Relaxed structures: R-3m CuRhO2(10-14) on Fd-3m Si(110)

3 cells of CuRhO2(10-14) on 3 of Si(110), with [20-2-1] along [1-1-2]; the film is strained by +2.1% and −0.8% in the plane and −0.3% along its normal. The learned potential PET-MAD placed the film on the substrate, for up to three pairs of terminations. DFT then relaxed up to 6 Å on each side of the interface, with the rest of the substrate held and the rest of the film rigid, and the same atoms of each slab alone.

The interface (30 Cu, 6 H, 60 O, 30 Rh and 72 Si atoms), relaxed in r2SCAN+rVV10:
198
Lattice="3.8403 5.431 0 -7.6806 5.431 0 0 0 60.48" pbc="T T F"
H 0.008 2.223 7.473
H -5.749 4.58 7.473
H -1.909 4.58 7.473
H 1.932 4.58 7.473
H -3.832 7.654 7.473
H 0.008 7.654 7.473
Si 0.008 1.355 8.69
Si -5.753 5.451 8.689
Si -1.913 5.451 8.689
Si 1.927 5.451 8.689
Si -3.832 6.786 8.69
Si 0.008 6.786 8.69
Si -3.835 2.723 10.589
Si 0.006 2.723 10.589
Si -5.754 4.077 10.588
Si -1.914 4.077 10.588
Si 1.927 4.077 10.588
Si -3.835 8.154 10.589
Si 0.004 1.359 12.502
Si -5.758 5.435 12.503
Si -1.918 5.435 12.503
Si 1.922 5.435 12.503
Si -3.836 6.79 12.502
Si 0.004 6.79 12.502
Si -3.84 2.716 14.416
Si 0 2.716 14.416
Si -5.76 4.073 14.416
Si -1.92 4.073 14.416
Si 1.92 4.073 14.416
Si -3.84 8.146 14.416
Si 0 1.358 16.337
Si -5.76 5.431 16.337
Si -1.92 5.431 16.337
Si 1.92 5.431 16.337
Si -3.84 6.789 16.337
Si 0 6.789 16.337
Si -3.84 2.716 18.257
Si 0 2.716 18.257
Si -5.76 4.073 18.257
Si -1.92 4.073 18.257
Si 1.92 4.073 18.257
Si -3.84 8.146 18.257
Si 0 1.358 20.177
Si -5.76 5.431 20.177
Si -1.92 5.431 20.177
Si 1.92 5.431 20.177
Si -3.84 6.789 20.177
Si 0 6.789 20.177
Si -3.84 2.716 22.097
Si 0 2.716 22.097
Si -5.76 4.073 22.097
Si -1.92 4.073 22.097
Si 1.92 4.073 22.097
Si -3.84 8.146 22.097
Si 0 1.358 24.017
Si -5.76 5.431 24.017
Si -1.92 5.431 24.017
Si 1.92 5.431 24.017
Si -3.84 6.789 24.017
Si 0 6.789 24.017
Si -3.849 2.776 25.848
Si 1.947 4.057 25.928
Si -3.87 8.099 25.941
Si -1.985 9.494 25.942
Si 0.006 2.72 25.995
Si -1.91 4.093 25.973
Si 0.039 6.675 27.572
Si 1.979 5.419 27.836
Si -3.954 6.704 27.838
Si -5.877 5.359 27.908
Si -1.967 5.486 27.893
Si 0.013 1.48 28.02
Si -3.269 2.554 29.354
Si -4.067 7.849 29.841
Si -2.268 9.356 29.817
Si 2.268 4.309 29.919
Si -1.944 4.396 29.984
O -0.941 8.389 29.952
Si -0.195 2.836 30.106
O 3.352 5.416 30.645
O 0.962 7.049 30.671
Rh -1.182 1.5 31.748
Rh -3.652 3.223 31.726
Cu 0.844 4.018 31.708
Rh -6.367 5.121 31.657
Cu -2.02 5.788 31.846
Cu -4.634 7.486 32.02
O -1.013 7.21 32.713
O -3.564 9.088 32.725
O 1.512 5.347 32.843
O -4.78 4.539 32.851
O 0.218 1.017 33.121
O -2.25 2.727 33.068
Cu -3.903 5.805 33.858
Rh -2.01 8.527 33.927
Cu 1.16 2.231 34.007
Cu -1.411 4.004 34.024
Rh 3.108 4.904 33.998
Rh 0.526 6.681 33.992
O -3.052 7.058 34.913
O 2.09 3.436 34.965
O -0.504 5.244 34.971
O -0.518 7.949 35.222
O -3.034 9.743 35.232
O 2.038 6.125 35.263
Cu -0.927 1.949 36.239
Cu -3.471 3.758 36.215
Rh 1.015 4.656 36.218
Cu -6.006 5.545 36.237
Rh -1.548 6.478 36.208
Rh -4.092 8.282 36.207
O -0.018 3.2 37.192
O -2.578 5.011 37.192
O -5.139 6.821 37.192
O 2.525 4.076 37.472
O -0.035 5.887 37.472
O -2.595 7.697 37.472
Rh 1.49 2.616 38.458
Rh -1.07 4.427 38.458
Cu 3.413 5.331 38.455
Rh -3.63 6.237 38.458
Cu 0.853 7.141 38.455
Cu -1.707 8.952 38.455
O 0.456 1.156 39.442
O -2.104 2.966 39.442
O -4.664 4.776 39.442
O 0.439 3.842 39.723
O -2.121 5.652 39.723
O -4.681 7.463 39.723
Rh -0.596 2.382 40.708
Rh -3.156 4.192 40.708
Cu 1.327 5.097 40.706
Rh -5.716 6.003 40.708
Cu -1.233 6.907 40.706
Cu -3.793 8.717 40.706
O 2.211 6.352 41.693
O -0.35 8.162 41.693
O -2.91 9.973 41.693
O 0.913 1.797 41.973
O -1.647 3.608 41.973
O -4.207 5.418 41.973
Rh -0.122 0.337 42.958
Rh -2.682 2.148 42.958
Cu 1.802 3.052 42.956
Rh -5.242 3.958 42.958
Cu -0.759 4.862 42.956
Cu -3.319 6.673 42.956
O 2.685 4.308 43.943
O 0.125 6.118 43.943
O -2.436 7.928 43.943
O -1.172 1.563 44.223
O -3.733 3.373 44.223
O -6.293 5.184 44.223
Cu -0.284 2.818 45.207
Cu -2.845 4.628 45.207
Rh 1.633 5.534 45.209
Cu -5.405 6.438 45.207
Rh -0.927 7.344 45.209
Rh -3.488 9.155 45.209
O 0.599 4.073 46.193
O -1.961 5.883 46.193
O -4.521 7.694 46.193
O 3.142 4.949 46.474
O 0.582 6.76 46.474
O -1.978 8.57 46.474
Cu 0.19 0.773 47.457
Cu -2.37 2.583 47.457
Rh 2.107 3.489 47.459
Cu -4.93 4.394 47.457
Rh -0.453 5.3 47.459
Rh -3.013 7.11 47.459
O 1.075 2.028 48.441
O -1.486 3.838 48.441
O -4.046 5.649 48.441
O 1.067 4.734 48.693
O -1.493 6.544 48.693
O -4.053 8.354 48.693
Cu 1.987 6.039 49.609
Cu -0.573 7.849 49.609
Cu -3.133 9.659 49.609
Rh 0.044 3.288 49.733
Rh -2.516 5.098 49.733
Rh -5.076 6.908 49.733
O -0.974 1.849 50.624
O -3.534 3.659 50.624
O -6.094 5.47 50.624
O 1.606 2.781 50.896
O -0.954 4.591 50.896
O -3.514 6.402 50.896
Cu 2.617 4.212 51.333
Cu 0.057 6.023 51.333
Cu -2.504 7.833 51.333
Rh 0.104 0.658 51.944
Rh -2.457 2.468 51.944
Rh -5.017 4.278 51.944
O -1.243 1.47 53.01
O -3.803 3.281 53.01
O -6.363 5.091 53.01

The strained slab of R-3m CuRhO2(10-14) alone (30 Cu, 60 O and 30 Rh atoms), relaxed in r2SCAN+rVV10:
120
Lattice="3.8403 5.431 0 -7.6806 5.431 0 0 0 35.84" pbc="T T F"
O 0.487 1.215 6.761
O -2.073 3.026 6.761
O -4.633 4.836 6.761
Rh -0.868 2.014 7.802
Rh -3.428 3.825 7.803
Rh -5.989 5.635 7.802
Cu 0.468 3.905 8.41
Cu -2.092 5.716 8.41
Cu -4.652 7.526 8.41
O 1.487 5.349 8.846
O -1.073 7.159 8.846
O -3.633 8.969 8.846
O 0.224 0.845 9.129
O -2.336 2.655 9.13
O -4.896 4.466 9.129
Rh 3.042 4.833 10.025
Rh 0.482 6.643 10.025
Rh -2.078 8.453 10.025
Cu 1.104 2.09 10.146
Cu -1.456 3.9 10.146
Cu -4.017 5.71 10.145
O 2.019 3.387 11.069
O -0.541 5.198 11.069
O -3.102 7.008 11.069
O 2.016 6.096 11.305
O -0.544 7.907 11.305
O -3.105 9.717 11.305
Cu -0.938 1.923 12.283
Cu -3.498 3.733 12.283
Rh 0.983 4.639 12.302
Cu -6.059 5.543 12.283
Rh -1.577 6.45 12.302
Rh -4.137 8.26 12.302
O -0.055 3.176 13.28
O -2.615 4.986 13.28
O -5.176 6.796 13.28
O 2.488 4.052 13.561
O -0.072 5.862 13.561
O -2.632 7.672 13.561
Rh 1.453 2.592 14.546
Rh -1.107 4.402 14.546
Cu 3.376 5.306 14.544
Rh -3.668 6.213 14.546
Cu 0.816 7.117 14.544
Cu -1.744 8.927 14.544
O 0.419 1.131 15.531
O -2.141 2.941 15.531
O -4.701 4.752 15.531
O 0.402 3.817 15.811
O -2.158 5.628 15.811
O -4.718 7.438 15.811
Rh -0.633 2.357 16.796
Rh -3.193 4.168 16.796
Cu 1.29 5.072 16.794
Rh -5.753 5.978 16.796
Cu -1.27 6.882 16.794
Cu -3.83 8.693 16.794
O 2.173 6.327 17.781
O -0.387 8.138 17.781
O -2.947 9.948 17.781
O 0.876 1.773 18.061
O -1.684 3.583 18.061
O -4.244 5.393 18.061
Rh -0.159 0.313 19.047
Rh -2.719 2.123 19.047
Cu 1.764 3.027 19.044
Rh -5.279 3.933 19.047
Cu -0.796 4.838 19.044
Cu -3.356 6.648 19.044
O 2.648 4.283 20.031
O 0.088 6.093 20.031
O -2.473 7.903 20.031
O -1.21 1.538 20.312
O -3.77 3.349 20.312
O -6.33 5.159 20.312
Cu -0.322 2.793 21.295
Cu -2.882 4.603 21.295
Rh 1.596 5.509 21.297
Cu -5.442 6.414 21.295
Rh -0.964 7.32 21.297
Rh -3.525 9.13 21.297
O 0.562 4.048 22.282
O -1.998 5.859 22.282
O -4.559 7.669 22.282
O 3.105 4.925 22.562
O 0.545 6.735 22.562
O -2.015 8.545 22.562
Cu 0.153 0.748 23.545
Cu -2.407 2.559 23.545
Rh 2.07 3.465 23.547
Cu -4.968 4.369 23.545
Rh -0.49 5.275 23.547
Rh -3.05 7.085 23.547
O 1.038 2.003 24.53
O -1.523 3.814 24.53
O -4.083 5.624 24.53
O 1.03 4.709 24.782
O -1.53 6.519 24.782
O -4.09 8.33 24.782
Cu 1.95 6.014 25.697
Cu -0.61 7.824 25.697
Cu -3.171 9.635 25.697
Rh 0.007 3.263 25.822
Rh -2.553 5.073 25.822
Rh -5.114 6.884 25.822
O -1.011 1.824 26.712
O -3.571 3.635 26.712
O -6.131 5.445 26.712
O 1.569 2.756 26.985
O -0.991 4.567 26.985
O -3.552 6.377 26.985
Cu 2.58 4.188 27.422
Cu 0.019 5.998 27.422
Cu -2.541 7.808 27.422
Rh 0.066 0.633 28.033
Rh -2.494 2.443 28.033
Rh -5.054 4.254 28.033
O -1.28 1.446 29.098
O -3.84 3.256 29.098
O -6.4 5.066 29.098
